Relaxed point defects in CrGe (P213)

Each is one defect in a periodic cell, named by the atoms that it adds and removes. Nearby atoms may have rearranged, and its site needn't be the most stable one. Unless it was free, the lattice is the bulk crystal's, which may come from another functional.

Ga in place of one Cr atom (Cr31GaGe32, net moment 21.1 μB), relaxed in PBEsol:
64
Lattice="9.4008 0 0 0 9.4008 0 0 0 9.4008" pbc="T T T"
Ga 0.428 0.425 0.424
Ge 2.897 8.947 0.415
Cr 5.227 0.567 0.544
Ge 2.817 4.264 0.461
Ge 7.501 4.26 0.474
Cr 5.237 5.236 0.531
Ge 7.364 8.868 0.459
Cr 0.546 5.225 0.567
Cr 4.188 2.88 1.827
Cr 8.901 2.89 1.835
Cr 4.185 7.587 1.841
Cr 8.882 7.583 1.799
Ge 1.927 1.926 1.925
Ge 6.631 1.903 1.909
Ge 1.911 6.63 1.903
Ge 6.606 6.589 1.929
Ge 4.265 0.461 2.814
Ge 4.261 5.149 2.799
Ge 8.957 5.156 2.808
Ge 8.949 0.416 2.895
Cr 1.83 4.188 2.879
Cr 6.525 4.162 2.894
Cr 1.837 8.9 2.888
Cr 6.523 8.875 2.879
Cr 2.882 1.828 4.186
Cr 7.589 1.842 4.182
Cr 2.896 6.523 4.161
Cr 7.597 6.534 4.183
Ge 0.463 2.815 4.263
Ge 5.151 2.799 4.258
Ge 0.477 7.5 4.26
Ge 5.155 7.503 4.261
Ge 2.801 4.259 5.149
Ge 7.496 8.947 5.14
Cr 0.569 0.545 5.224
Cr 5.238 0.532 5.234
Ge 7.504 4.262 5.153
Cr 0.533 5.235 5.235
Cr 5.231 5.229 5.228
Ge 2.81 8.955 5.155
Cr 4.164 2.894 6.522
Cr 8.877 2.88 6.52
Cr 4.185 7.595 6.533
Cr 8.876 7.571 6.514
Ge 1.905 1.909 6.629
Ge 6.591 1.93 6.603
Ge 1.932 6.604 6.589
Ge 6.606 6.605 6.604
Ge 8.87 0.459 7.362
Ge 4.262 0.475 7.499
Ge 8.949 5.142 7.493
Ge 4.264 5.153 7.502
Cr 1.843 4.182 7.586
Cr 6.536 4.184 7.594
Cr 1.801 8.88 7.583
Cr 6.517 8.875 7.571
Cr 2.892 1.836 8.899
Cr 7.585 1.8 8.879
Ge 0.418 2.895 8.947
Cr 2.882 6.521 8.875
Cr 7.573 6.514 8.874
Ge 0.461 7.362 8.867
Ge 5.143 7.494 8.946
Ge 5.157 2.809 8.955

Ga in place of one Ge atom (Cr32GaGe31, net moment 22 μB), relaxed in PBEsol:
64
Lattice="9.4008 0 0 0 9.4008 0 0 0 9.4008" pbc="T T T"
Ge 7.5 4.258 0.44
Cr 0.498 0.496 0.495
Cr 5.229 0.534 0.531
Ge 2.797 4.229 0.463
Cr 0.533 5.228 0.533
Cr 5.231 5.233 0.527
Ge 7.491 8.949 0.451
Ge 2.79 8.986 0.469
Cr 4.197 2.894 1.843
Cr 8.845 2.895 1.828
Cr 4.174 7.593 1.818
Cr 8.879 7.584 1.82
Ga 1.896 1.894 1.893
Ge 6.603 1.898 1.906
Ge 1.909 6.602 1.897
Ge 6.606 6.607 1.901
Ge 4.231 0.465 2.795
Ge 8.988 0.469 2.788
Ge 4.263 5.166 2.804
Ge 8.96 5.155 2.801
Cr 1.847 4.195 2.892
Cr 6.527 4.174 2.874
Cr 1.83 8.842 2.895
Cr 6.521 8.88 2.877
Cr 2.894 1.845 4.195
Cr 7.594 1.819 4.171
Ge 0.466 2.796 4.229
Cr 2.876 6.526 4.174
Cr 7.578 6.522 4.171
Ge 5.167 2.804 4.261
Ge 0.443 7.498 4.257
Ge 5.149 7.504 4.251
Ge 7.506 4.251 5.147
Ge 7.507 8.952 5.143
Cr 0.536 0.532 5.227
Cr 5.235 0.528 5.229
Ge 2.807 4.262 5.165
Cr 0.53 5.228 5.232
Cr 5.236 5.235 5.234
Ge 2.804 8.959 5.154
Cr 4.176 2.874 6.525
Cr 8.882 2.879 6.518
Cr 4.174 7.576 6.521
Cr 8.873 7.578 6.525
Ge 1.899 1.907 6.601
Ge 6.609 1.902 6.604
Ge 1.903 6.604 6.606
Ge 6.606 6.604 6.603
Ge 4.26 0.441 7.497
Ge 8.951 0.452 7.488
Ge 4.253 5.147 7.503
Ge 8.954 5.144 7.505
Cr 1.82 4.171 7.591
Cr 6.524 4.172 7.575
Cr 1.823 8.877 7.583
Cr 6.528 8.871 7.578
Cr 2.898 1.828 8.841
Cr 7.586 1.821 8.876
Cr 2.88 6.519 8.879
Cr 7.58 6.526 8.871
Ge 0.454 7.489 8.948
Ge 0.471 2.788 8.986
Ge 5.157 2.802 8.958
Ge 5.145 7.505 8.952
